Relaxed surfaces of Al3NiPd (P3m1)

Miller indices refer to the conventional cell with roughly a = 4.1 Å, c = 5.0 Å. A slab's termination, or an adsorbate's site, needn't be the most stable one. Unless it was free, the lattice is the bulk crystal's, which may come from another functional.

A (0001) slab (6 Al, 2 Ni and 2 Pd atoms), relaxed in r2SCAN with the first 6 atoms held:
10
Lattice="4.1109 0 0 -2.0554 3.5601 0 0 0 22.8773" pbc="T T F"
Al 0 2.373 6.022
Pd 2.055 1.187 6.896
Al 0 0 7.82
Ni 0 2.373 8.469
Al 2.055 1.187 9.456
Al 0 2.373 10.921
Pd 2.055 1.187 11.91
Al 0 0 13.01
Ni 0 2.373 13.502
Al 2.055 1.187 14.404

A (0001) slab with CO added as an adsorbate (18 Al, 1 C, 6 Ni, 1 O and 6 Pd atoms), relaxed in r2SCAN with the first 18 atoms held:
32
Lattice="0 7.1202 0 -6.1663 3.5601 0 0 0 22.8773" pbc="T T F"
Al -4.111 2.373 6.022
Al 0 2.373 6.022
Al -2.055 5.934 6.022
Pd -2.055 1.187 6.896
Pd -4.111 4.747 6.896
Pd 0 4.747 6.896
Al 0 0 7.82
Al -2.055 3.56 7.82
Al -4.111 7.12 7.82
Ni -4.111 2.373 8.469
Ni 0 2.373 8.469
Ni -2.055 5.934 8.469
Al -2.055 1.187 9.456
Al -4.111 4.747 9.456
Al 0 4.747 9.456
Al -4.111 2.373 10.921
Al 0 2.373 10.921
Al -2.055 5.934 10.921
Pd -2.037 1.19 11.894
Pd -4.115 4.739 11.962
Pd -0.01 4.756 11.974
Al -4.109 7.133 12.82
Al -6.152 3.558 12.983
Al -2.054 3.566 12.951
Ni -0.034 2.35 13.47
Ni -4.097 2.387 13.492
Ni -2.035 5.926 13.477
Al -2.148 8.247 14.374
Al -4.007 4.767 14.51
Al -6.148 8.385 14.558
C -5.59 6.524 15.108
O -4.799 5.85 15.853

A (0001) slab with CO added as an adsorbate (18 Al, 1 C, 6 Ni, 1 O and 6 Pd atoms), relaxed in r2SCAN with the first 18 atoms held:
32
Lattice="0 7.1202 0 -6.1663 3.5601 0 0 0 22.8773" pbc="T T F"
Al -4.111 2.373 6.022
Al 0 2.373 6.022
Al -2.055 5.934 6.022
Pd -2.055 1.187 6.896
Pd -4.111 4.747 6.896
Pd 0 4.747 6.896
Al 0 0 7.82
Al -2.055 3.56 7.82
Al -4.111 7.12 7.82
Ni -4.111 2.373 8.469
Ni 0 2.373 8.469
Ni -2.055 5.934 8.469
Al -2.055 1.187 9.456
Al -4.111 4.747 9.456
Al 0 4.747 9.456
Al -4.111 2.373 10.921
Al 0 2.373 10.921
Al -2.055 5.934 10.921
Pd -4.07 4.77 11.945
Pd -0.041 4.77 11.945
Pd -2.056 8.26 11.945
Al -2.056 3.571 12.916
Al -4.102 7.114 12.915
Al -0.009 7.115 12.913
Ni -4.111 2.373 13.523
Ni 0 2.373 13.523
Ni -2.056 5.933 13.817
Al -2.056 1.354 14.42
Al -4.257 4.662 14.419
Al -6.021 8.223 14.42
C -2.05 5.94 15.554
O -2.048 5.943 16.719
